Relaxed structures from a DFT study of randomly placed N vacancies in W2N (I41/amd); 3.1 per 100 lattice sites, or 9% of the N sites

They can include metastable forms, forms that only their symmetry keeps from distorting, and reference structures, such as a clean host or a free molecule. Many lattices were held, and may come from another functional. Learned potentials proposed many of the starting structures, and made any amorphous part.

A periodic cell (58 N and 128 W atoms), relaxed in PBEsol with the lattice free:
186
Lattice="-6.3288 -10.541 -3.9727 10.5482 -6.3265 -3.9674 2.1113 -6.3142 11.8871" pbc="T T T"
W 2.119 -14.757 -6.127
W 4.219 -12.651 -5.978
W 4.215 -16.871 -5.857
N 4.213 -14.751 -5.907
W 6.333 -12.666 -4.1
W 6.335 -8.46 -4.093
N 2.114 -14.756 -4.015
N 6.329 -14.769 -3.971
W -2.112 -12.639 -3.961
N 2.116 -10.554 -4.025
N 6.331 -10.582 -4.004
N -2.107 -10.495 -4.018
W 2.125 -12.651 -3.94
W 0.002 -14.678 -3.8
W 4.222 -14.727 -3.795
W -4.206 -10.555 -3.8
W -0.005 -10.58 -3.818
W 4.217 -10.554 -3.788
W 8.44 -10.559 -3.779
W -0.016 -8.451 -2.171
W 4.217 -4.219 -2.178
W 4.221 -16.869 -2.108
W -4.157 -12.645 -2.083
W 4.207 -8.451 -2.12
W -4.214 -8.391 -2.121
W 8.442 -8.442 -2.094
N 6.335 -16.885 -2.022
N 2.103 -16.814 -2.039
W 4.155 -12.655 -2.042
N 6.336 -12.657 -1.967
W 8.504 -12.668 -2.039
W 0.001 -12.636 -2.047
N -2.109 -8.456 -1.961
N 2.085 -8.458 -1.988
N 6.32 -8.42 -1.985
W -2.113 -6.33 -2.024
W 6.338 -14.757 -1.864
W 2.109 -14.675 -1.906
W -2.107 -10.61 -1.919
W 2.099 -10.598 -1.91
W 6.326 -10.555 -1.886
W 2.111 -6.319 -1.898
W 6.334 -6.302 -1.863
N 2.105 -4.219 -1.948
N 6.323 -4.189 -1.939
W 4.214 -18.987 -0.193
W -0.003 -14.733 -0.217
W -0.008 -10.555 -0.184
W 8.456 -10.56 -0.154
W -4.204 -10.543 -0.168
W 4.229 -14.759 -0.149
W -2.117 -12.635 -0.08
W 4.209 -10.546 -0.145
N -0.021 -8.442 -0.056
W 4.185 -6.321 -0.132
W 8.452 -6.324 -0.15
N -0.006 -4.221 -0.055
N 4.222 -4.206 -0.079
W 0.009 -2.098 -0.099
N 4.231 -16.876 0.003
N 0 -16.834 0.026
N -4.215 -12.659 0.018
W 2.111 -12.634 -0.05
N 8.427 -8.453 0.004
N 4.195 -8.438 -0.022
W -0.008 -6.33 0.027
W 2.11 -16.859 0.084
W 6.344 -16.819 0.097
N -0.014 -12.654 0.053
N 4.211 -12.656 0.067
W 6.334 -12.66 0.119
N 8.454 -12.684 0.077
W 2.088 -8.376 0.129
W 6.315 -8.421 0.12
W 10.543 -8.427 0.118
W -2.113 -8.408 0.167
W 2.106 -4.216 0.158
W 2.093 -18.945 1.848
W 2.112 -14.764 1.835
W 2.093 -10.535 1.844
W 10.55 -10.533 1.833
N 4.222 -18.961 1.909
W 6.336 -14.757 1.86
N -0.003 -14.724 1.909
W -2.103 -10.537 1.882
N -0.006 -10.529 1.92
W 6.325 -10.533 1.85
W 2.043 -6.328 1.905
W 6.326 -6.31 1.884
W 6.333 -18.97 2.022
W -2.11 -14.765 1.997
N 4.224 -14.744 1.955
N 8.447 -14.749 1.958
N 4.204 -10.533 1.967
N 8.44 -10.544 1.952
N 4.172 -6.267 1.965
W 4.214 -4.143 2.036
N 0.033 -2.145 1.995
W 4.224 -16.865 2.111
W -0.004 -16.833 2.13
W -4.214 -12.651 2.133
W -0.009 -8.387 2.054
W 4.212 -8.409 2.076
W 8.454 -8.429 2.096
W 0.005 -4.278 2.055
W -0.009 -12.641 2.16
W 4.204 -12.637 2.166
W 8.446 -12.648 2.175
W 2.113 -16.85 3.839
W -2.102 -12.755 3.818
W 2.1 -12.645 3.799
W 6.334 -12.641 3.849
W -2.097 -8.453 3.821
W 2.083 -8.425 3.801
W 6.309 -8.411 3.773
W 2.096 -4.216 3.777
W 6.347 -20.991 3.862
N 2.162 -18.964 3.944
W 6.334 -16.94 3.874
W -2.106 -16.783 3.871
N 2.06 -14.734 3.941
W 10.547 -12.633 3.893
N 10.614 -10.533 3.936
W 0.009 -6.334 3.948
W 4.295 -18.97 4.017
N 6.321 -14.801 3.981
W -4.129 -14.736 4.046
W -0.072 -14.74 4.036
N -2.108 -10.614 4.01
N 2.104 -10.523 3.964
N 6.338 -10.516 3.968
N 2.118 -6.313 4.023
W 4.223 -14.768 4.061
W 8.44 -14.761 4.07
W -0.011 -10.504 4.055
W 4.213 -10.513 4.087
W 8.448 -10.536 4.069
W 4.224 -6.314 4.071
W 4.223 -16.884 5.755
W 8.443 -16.933 5.77
W 0.006 -16.843 5.755
W 4.226 -12.662 5.789
W 8.452 -12.655 5.809
W 0 -8.442 5.832
W 4.217 -8.402 5.848
W -2.101 -14.737 5.915
N -2.11 -12.623 5.896
N 2.11 -12.638 5.899
N 6.342 -12.631 5.942
N 2.1 -8.413 5.911
N 6.321 -8.396 5.857
N 2.112 -4.219 5.899
N -2.087 -16.861 5.983
N 2.114 -16.861 5.954
N 6.329 -16.866 5.989
W -0.003 -12.636 5.979
N 10.574 -12.64 5.998
W 2.113 -18.961 6.061
W 2.103 -14.752 6.063
W 6.325 -14.755 6.068
W 10.572 -14.749 6.076
W -2.094 -10.548 6.117
W 2.077 -10.536 6.078
W 6.332 -10.529 6.074
W 10.578 -10.533 6.054
W 2.134 -6.306 6.134
W -0.009 -14.66 7.822
W 4.22 -14.747 7.8
W 0.002 -10.596 7.848
W 4.221 -10.544 7.825
W 8.445 -10.527 7.824
N -4.195 -16.799 7.901
N 8.449 -12.662 7.911
N 4.175 -12.64 7.87
W -2.102 -12.665 7.979
W 2.024 -12.651 7.993
W 6.328 -12.635 8.038
N 0.005 -8.466 7.955
W 2.123 -8.43 8.028
N 4.235 -8.381 7.972
W 6.327 -8.416 7.974
W 10.565 -12.641 8.085
W 2.11 -10.533 9.724
W 2.135 -6.311 9.762
N 0.008 -10.546 9.965
W 4.213 -8.428 10.069

A periodic cell (58 N and 128 W atoms), relaxed in PBEsol with the lattice free:
186
Lattice="-8.4377 -4.218 7.927 -8.4345 4.2159 -7.9248 -0.0005 -12.6517 -7.9264" pbc="T T T"
W -8.429 -8.45 -13.906
N -8.445 -6.33 -13.816
W -6.302 -8.447 -12.061
W -10.523 -8.457 -12.028
N -6.331 -6.345 -11.889
W -12.645 -10.546 -11.757
N -6.336 -10.544 -11.816
W -8.442 -10.503 -11.713
W -8.435 -6.326 -11.699
W -8.435 -2.114 -11.735
W -12.642 -8.469 -10.055
W -8.431 -8.442 -9.981
W -4.216 -8.416 -10.021
W -8.515 -4.222 -9.999
W -8.441 0.005 -10.036
N -6.315 -8.454 -9.944
N -10.541 -8.401 -9.933
N -6.363 -4.227 -9.928
W -10.541 -10.551 -9.775
W -10.533 -6.256 -9.825
W -6.303 -6.322 -9.77
W -6.36 -10.555 -9.702
W -8.436 -2.105 -8.083
W -12.649 -10.556 -8.032
W -8.445 -10.61 -7.992
W -4.226 -10.565 -7.962
N -12.651 -8.437 -7.96
W -12.642 -6.334 -8.034
W -8.447 -6.312 -8.035
W -4.228 -6.267 -7.996
W -10.538 -4.227 -7.977
W -8.43 2.164 -8.005
W -14.812 -12.674 -7.857
W -6.394 -12.663 -7.851
W -2.043 -12.678 -7.857
N -8.437 -8.468 -7.868
N -4.218 -8.398 -7.901
W -2.108 -8.443 -7.87
N -12.641 -4.203 -7.878
N -8.404 -4.203 -7.908
N -8.432 0.031 -7.933
W -10.477 -12.669 -7.816
W -14.781 -8.432 -7.826
W -10.529 -8.431 -7.819
W -6.325 -8.426 -7.826
W -6.248 -4.211 -7.842
W -10.543 -0.006 -7.819
W -6.322 0.014 -7.786
W -14.767 -10.568 -6.081
W -10.547 -10.555 -6.079
W -2.096 -10.578 -6.136
W -6.333 -10.547 -6.085
W -14.765 -6.328 -6.089
W -10.546 -6.336 -6.077
W -6.325 -6.302 -6.093
W -2.119 -6.295 -6.138
W -6.319 -2.126 -6.075
W -10.537 2.11 -6.065
W -8.437 -12.658 -5.977
W -4.224 -4.219 -5.976
N -12.645 -2.128 -6.006
N -8.439 -2.123 -5.971
W -6.272 2.107 -6.017
W -12.662 -12.706 -5.876
W -4.204 -12.636 -5.864
N -12.659 -10.581 -5.935
N -8.43 -10.535 -5.882
N -4.202 -10.541 -5.854
W -12.65 -8.443 -5.855
N -12.655 -6.328 -5.917
N -8.438 -6.305 -5.92
N -4.215 -6.332 -5.876
W -10.545 -2.116 -5.909
N -4.22 -2.074 -5.931
N -8.402 2.098 -5.89
W -8.439 -8.423 -5.789
W -4.228 -8.449 -5.806
W -12.643 -4.224 -5.765
W -8.428 -4.207 -5.78
W -8.443 -0.009 -5.836
W -10.588 -12.659 -4.157
W -6.298 0.007 -4.157
W -6.329 -12.659 -4.128
W -14.766 -8.445 -4.112
W -10.541 -8.432 -4.12
W -6.309 -8.431 -4.08
W -14.772 -4.217 -4.086
W -6.324 -4.205 -4.098
W -2.1 -4.208 -4.105
W -10.53 -0.09 -4.087
W -12.659 -14.738 -3.972
N -10.546 -10.553 -3.957
N -2.104 -10.563 -4.021
N -6.326 -10.549 -3.972
W -2.108 -8.439 -3.951
N -14.761 -6.34 -3.98
N -10.544 -6.299 -3.956
N -6.311 -6.31 -3.978
N -2.117 -6.32 -4.027
W -10.538 -4.148 -4.041
N -14.742 -2.098 -3.971
N -6.366 -2.082 -3.966
N -6.333 -14.759 -3.944
N -10.542 -14.75 -3.889
W -12.591 -2.119 -3.889
W -8.512 -2.098 -3.863
N -10.535 2.049 -3.949
W -8.433 -14.764 -3.782
W -12.655 -10.565 -3.823
W -8.442 -10.545 -3.768
W -4.21 -10.534 -3.766
W -4.213 -6.359 -3.763
W -12.643 -6.317 -3.814
W -8.446 -6.315 -3.818
W -4.229 -2.103 -3.819
W -12.651 -4.198 -2.153
W -12.648 -0.011 -2.166
N -10.557 -12.68 -2.056
W -8.423 -8.429 -2.083
W -4.139 -8.435 -2.057
W -8.44 -4.193 -2.137
W -4.207 -4.174 -2.072
W -4.221 -0.02 -2.14
N -6.324 -12.675 -2.016
W -8.451 -12.645 -2.04
N -10.547 -8.447 -2.018
N -6.275 -8.442 -1.978
N -14.749 -4.213 -1.973
N -6.337 -4.201 -1.987
N -2.103 -4.249 -2.013
W -10.547 -2.098 -2.022
N -14.757 -0.019 -2.042
N -10.555 0.005 -1.99
W -8.444 0.001 -1.954
N -6.331 0.014 -2.043
N -2.111 -0.001 -2.046
W -6.353 -10.546 -1.858
W -12.659 -8.438 -1.945
W -2.092 -6.396 -1.916
W -14.758 -6.331 -1.858
W -10.558 -6.324 -1.853
W -6.352 -6.327 -1.865
N -10.553 -4.205 -1.925
W -2.106 -2.109 -1.856
W -10.521 -14.782 -1.782
W -6.317 -14.78 -1.829
W -10.568 -10.546 -1.841
W -14.777 -2.11 -1.841
W -6.334 -2.094 -1.841
W -4.221 -6.324 -0.193
W -8.428 -14.838 -0.076
W -8.428 -10.532 -0.101
W -12.666 -6.397 -0.09
W -8.436 -6.301 -0.103
W -4.221 -2.09 -0.119
W -8.452 -2.018 -0.084
N -12.639 -0.024 -0.071
N -4.215 -0.002 -0.064
N -8.49 -8.413 -0.001
N -12.651 -4.239 -0.033
N -4.215 -4.223 0.038
N -8.456 -4.14 -0.034
N -8.441 -12.693 0.078
W -10.626 -8.426 0.082
W -6.327 -8.44 0.106
W -6.323 -4.23 0.12
W -12.672 -2.106 0.051
W -10.558 -4.2 0.183
W -10.563 -6.32 1.839
W -6.323 -6.324 1.85
W -10.608 -2.101 1.915
W -6.333 -2.098 1.862
N -8.456 -10.556 2.008
N -8.445 -6.336 1.999
N -8.473 -2.1 2.037
N -4.213 -2.119 1.987
W -8.449 -8.438 2.102
W -8.437 -4.216 2.061
W -4.205 -4.225 2.137
W -12.659 -4.144 2.065
W -8.425 -12.656 2.158
W -10.566 -4.202 3.769
W -6.346 -4.214 3.783
N -10.552 -6.301 3.954
W -8.436 -6.345 4.101
W -8.433 -4.232 5.964

A periodic cell (58 N and 128 W atoms), relaxed in PBEsol with the lattice free:
186
Lattice="-6.3221 -10.5447 -3.9469 12.6526 -4.215 -0.0215 -2.1321 -6.3321 11.8957" pbc="T T T"
W 4.234 -8.453 -2.157
W 4.211 -12.677 -2.129
W -0.004 -12.641 -2.103
W 0.011 -8.435 -2.097
N -2.102 -12.707 -2.004
N 2.099 -12.651 -2.015
N 6.333 -12.616 -2.024
N -2.109 -8.438 -2.014
N 2.129 -8.422 -2.004
W -4.213 -8.439 -1.924
W 6.342 -14.739 -1.823
W -2.112 -10.548 -1.838
W 2.095 -10.538 -1.793
W 6.338 -10.518 -1.823
W -2.076 -6.332 -1.779
W 8.429 -6.344 -0.177
W 4.23 -2.112 -0.152
W -0.013 -14.846 -0.071
W 4.207 -14.761 -0.109
W 8.444 -10.609 -0.08
W -4.21 -10.474 -0.067
W 0.008 -10.542 -0.073
W 4.226 -10.55 -0.14
W -0.004 -6.276 -0.064
W 0.021 -2.193 -0.1
N -0.005 -12.707 0.009
N -4.233 -12.625 0.037
N 4.263 -12.648 -0.045
N 8.457 -8.468 -0.019
N -0.035 -8.405 -0.004
N 4.224 -8.413 -0.047
N 4.18 -4.202 -0.02
W 6.319 -4.218 -0.045
N 8.426 -4.237 0.033
W -6.326 -12.657 0.137
W -2.125 -12.661 0.105
W 2.095 -12.648 0.099
W 6.399 -12.632 0.083
W -2.171 -8.434 0.096
W 2.117 -8.409 0.118
W 6.329 -8.378 0.124
W 4.217 -6.301 0.055
W -2.064 -4.214 0.086
W 2.049 -4.207 0.09
W 10.56 -4.205 0.106
N 0.009 -0.049 0.057
W -2.114 -14.76 1.813
W 2.097 -14.782 1.845
W 6.334 -14.749 1.79
W -2.124 -10.545 1.828
W 6.326 -10.523 1.828
W 10.551 -6.345 1.824
W 2.12 -10.527 1.869
N 4.23 -10.484 1.939
W -2.106 -6.324 1.865
W 2.169 -6.31 1.905
W 6.308 -6.305 1.944
N 8.408 -6.301 1.928
W -0.001 -4.22 1.947
W 2.118 -2.114 1.86
N 4.226 -14.757 1.996
N -4.225 -10.552 2.046
N -0.013 -10.549 2.03
N 8.447 -10.532 2.02
W -4.217 -8.432 1.967
N 0.04 -6.322 2.041
N 0.001 -2.084 1.982
W 4.2 -16.868 2.096
N -0.01 -14.776 2.05
W -4.218 -12.664 2.138
W -0.041 -12.653 2.103
W 4.216 -12.656 2.064
W -0.014 -8.44 2.088
W 8.411 -8.413 2.085
W 4.225 -8.348 2.063
W 4.231 -4.295 2.086
W 8.437 -4.218 2.147
W 2.13 -12.654 3.779
W 6.317 -12.627 3.841
W -2.1 -8.435 3.837
W 2.101 -8.425 3.816
W 10.557 -8.426 3.807
W 2.117 -4.219 3.828
W 2.1 -16.871 3.86
N -6.348 -14.764 3.936
N -2.113 -14.758 3.919
N 6.316 -14.739 3.905
W -2.125 -12.655 3.884
N -2.138 -10.534 3.932
N 6.314 -10.478 3.937
W 6.321 -8.353 3.856
N 10.494 -6.329 3.925
N 2.088 -14.758 3.958
W -6.349 -12.647 4.001
W 4.208 -10.552 4.044
N 2.087 -10.542 3.983
N -2.134 -6.326 3.984
N 2.101 -6.317 4.01
W 4.197 -6.322 3.967
W 8.355 -6.322 4.028
W -4.236 -14.774 4.118
W 4.201 -14.771 4.101
W -0.009 -10.538 4.124
W 8.411 -10.537 4.12
W -0.023 -6.319 4.125
W -0.008 -14.788 4.157
W -4.243 -10.574 4.158
W 4.222 -8.386 5.733
W -4.231 -16.889 5.84
W 4.214 -12.63 5.767
W 8.411 -12.623 5.84
W -0.006 -8.434 5.818
W 8.423 -8.421 5.781
W -0.012 -4.204 5.781
N -2.125 -16.928 5.944
W -0.024 -16.882 5.901
W 4.274 -16.878 5.859
W -4.303 -12.66 5.882
W 0.01 -12.66 5.876
N 2.113 -12.653 5.88
N 6.305 -12.701 5.941
N 2.129 -8.441 5.938
N 10.536 -8.428 5.929
W 6.311 -6.333 5.903
N 2.14 -16.89 5.975
W 6.302 -14.834 6.018
W -6.351 -14.69 6.037
W -2.136 -14.748 6.033
N -2.162 -12.667 6.006
W -2.108 -10.568 6.043
W 6.311 -10.558 6.037
N -2.116 -8.439 5.955
N 6.315 -8.446 5.978
N 2.104 -4.229 5.952
W 2.1 -18.994 6.055
W 2.091 -14.784 6.066
W 2.081 -10.545 6.095
W -2.152 -6.331 6.096
W 2.082 -6.332 6.112
W -0.038 -19.008 7.776
W 4.193 -18.992 7.761
W -4.237 -14.77 7.765
W -0.015 -14.764 7.789
W 4.22 -14.783 7.799
W -4.267 -10.561 7.754
W -0.019 -10.548 7.784
W 8.409 -10.538 7.801
W -0.011 -6.343 7.813
W 4.198 -6.316 7.8
N -4.245 -16.861 7.949
W 6.316 -16.88 7.884
N 4.208 -12.67 7.882
W 4.214 -10.548 7.94
N -0.021 -8.457 7.924
N 4.21 -8.434 7.852
N 8.399 -8.431 7.893
N -0.031 -16.89 8.014
N 4.206 -16.909 7.962
N -4.233 -12.661 7.996
N -0.022 -12.658 7.992
W 2.089 -12.66 8.006
N 8.416 -12.672 7.95
W -6.351 -16.876 8.07
W -2.133 -16.882 8.059
W 2.077 -16.871 8.066
W -2.125 -12.665 8.1
W 6.306 -12.676 8.063
W -2.135 -8.452 8.071
W 2.099 -8.456 8.059
W 6.299 -8.464 8.095
W 10.522 -8.434 8.052
W 6.299 -14.798 9.773
W 2.185 -10.569 9.787
W 6.237 -10.566 9.815
W -2.129 -6.351 9.836
N 4.196 -14.711 9.901
N -4.237 -10.578 9.864
W -2.128 -10.57 9.948
N 0.034 -10.558 9.89
N 8.373 -10.577 9.909
N -0.025 -6.295 9.901
W 4.183 -12.565 9.989
W 4.181 -8.517 9.97
W -0.029 -8.446 10.035
W 8.436 -12.668 10.054
W -0.066 -12.645 10.096
